Relaxed point defects in Au2MgSc (Fm-3m)

Each is one defect in a periodic cell, named by the atoms that it adds and removes. Nearby atoms may have rearranged, and its site needn't be the most stable one. Unless it was free, the lattice is the bulk crystal's, which may come from another functional.

One Sc vacancy (Au24Mg12Sc11), relaxed in r2SCAN:
47
Lattice="0 6.6488 -6.6488 0 -6.6488 -6.6488 -9.9732 0 9.9732" pbc="T T T"
Mg -3.283 0.008 -9.973
Sc -0.028 -0.021 -9.973
Au -1.698 -1.705 -8.296
Au -1.627 1.705 -8.326
Sc -3.297 0.021 -6.649
Mg -0.042 -0.008 -6.649
Au -1.662 -4.926 -4.987
Au -1.662 -1.723 -4.987
Au -5.018 1.654 -5.001
Au -1.662 1.688 -4.987
Au -1.662 4.961 -4.987
Au -4.905 -1.589 -4.927
Sc -3.348 3.324 -3.351
Sc -3.338 -3.324 -3.298
Sc -6.649 0 -3.324
Mg -3.283 -0.008 -3.325
Sc -0.028 0.021 -3.324
Mg -6.649 3.324 -3.187
Au -1.627 -1.705 -1.677
Au -8.393 1.589 -1.722
Au -4.906 1.585 -1.726
Au -4.906 5.064 -1.726
Au -5.018 -4.996 -1.647
Au -8.28 -1.654 -1.648
Au -5.018 -1.653 -1.647
Au -1.698 1.705 -1.648
Mg -9.968 -3.324 0.006
Sc -6.649 -3.324 0
Mg -3.33 -3.324 -0.006
Sc -3.297 -0.021 0
Mg -0.042 0.008 0
Mg -6.649 0.143 0
Mg -9.832 3.324 -0.002
Mg -3.465 3.324 0.002
Mg -6.649 6.506 0
Au -8.28 -4.996 1.647
Au -8.28 -1.653 1.647
Au -5.018 -1.654 1.648
Au -8.391 1.585 1.726
Au -4.905 1.589 1.722
Au -8.391 5.064 1.726
Mg -6.649 3.324 3.187
Sc -9.96 -3.324 3.298
Sc -6.649 0 3.324
Sc -9.949 3.324 3.351
Au -8.393 -1.589 4.927
Au -8.28 1.654 5.001

One Mg vacancy (Au24Mg11Sc12), relaxed in r2SCAN:
47
Lattice="0 6.6488 -6.6488 0 -6.6488 -6.6488 -9.9732 0 9.9732" pbc="T T T"
Au -1.637 -1.641 -8.291
Au -1.637 1.641 -8.291
Mg -6.644 0 -6.652
Sc -3.353 0 -6.657
Sc 0 -3.373 -6.649
Mg -3.314 -3.327 -6.648
Mg 0 0 -6.649
Mg -3.314 3.327 -6.648
Sc 0 3.373 -6.649
Au -1.653 -5.009 -4.995
Au -4.975 -1.69 -4.976
Au -1.654 -1.64 -5.014
Au -1.654 1.64 -5.014
Au -4.975 1.69 -4.976
Au -1.653 5.009 -4.995
Sc -3.281 -3.33 -3.326
Mg 0 -3.324 -3.324
Sc -6.658 0 -3.328
Mg -3.329 0 -3.327
Sc -0.005 0 -3.287
Sc -3.281 3.33 -3.326
Mg 0 3.324 -3.324
Au -4.987 -4.941 -1.662
Au -8.303 -1.65 -1.669
Au -4.987 -1.678 -1.662
Au -1.67 -1.65 -1.655
Au -8.303 1.65 -1.669
Au -4.987 1.678 -1.662
Au -1.67 1.65 -1.655
Au -4.987 4.941 -1.662
Sc -6.692 -3.33 0.002
Sc -9.968 0 -0.038
Mg -6.645 0 0.003
Sc -3.315 0 0.004
Sc -6.692 3.33 0.002
Au -8.32 -5.009 1.671
Au -4.998 -1.69 1.652
Au -8.319 -1.64 1.69
Au -8.319 1.64 1.69
Au -4.998 1.69 1.652
Au -8.32 5.009 1.671
Mg -6.66 -3.327 3.324
Sc -6.62 0 3.333
Mg -3.33 0 3.327
Mg -6.66 3.327 3.324
Au -8.337 -1.641 4.967
Au -8.337 1.641 4.967

One Au vacancy (Au23Mg12Sc12), relaxed in r2SCAN:
47
Lattice="0 6.6488 -6.6488 0 -6.6488 -6.6488 -9.9732 0 9.9732" pbc="T T T"
Mg -3.319 -0.005 -9.967
Mg 0 3.327 -9.966
Au -1.602 -1.662 -8.311
Au -1.67 1.65 -8.304
Mg -3.324 -3.312 -6.649
Sc -3.324 -0.013 -6.649
Mg -3.324 3.322 -6.649
Au -1.622 -4.985 -4.988
Au -5.047 -1.662 -4.987
Au -1.654 -1.656 -4.998
Au -4.979 1.65 -4.993
Au -1.668 1.659 -4.987
Au -1.669 4.981 -4.972
Sc -3.324 -3.322 -3.333
Sc -6.676 0.031 -3.294
Mg -3.329 -0.005 -3.331
Sc -3.325 3.326 -3.316
Au -4.98 -4.99 -1.661
Au -4.98 -1.668 -1.677
Au -1.667 -1.662 -1.664
Au -8.311 -1.624 -1.662
Au -5.027 1.664 -1.661
Au -1.696 1.675 -1.667
Au -4.995 4.993 -1.651
Sc -6.65 -3.316 0.008
Sc -9.946 0.031 -0.03
Mg -6.645 -0.002 0.006
Sc -3.324 0.007 0
Mg -0.004 -0.002 -0.006
Sc -6.676 3.294 -0.027
Au -8.302 1.662 1.624
Au -8.32 -4.987 1.701
Au -8.355 -1.662 1.658
Au -4.982 -1.662 1.664
Au -4.953 1.675 1.667
Au -8.267 4.987 1.667
Mg -6.649 -3.322 3.317
Mg -9.965 0.013 3.331
Sc -6.651 -0.006 3.312
Sc -9.972 3.333 3.316
Mg -6.652 3.31 3.332
Sc -9.946 -3.354 3.352
Au -8.311 -1.697 4.987
Au -8.311 1.664 4.987
Mg -6.657 0.013 6.642
Mg -9.97 3.31 6.641
Sc -9.971 -0.006 6.662
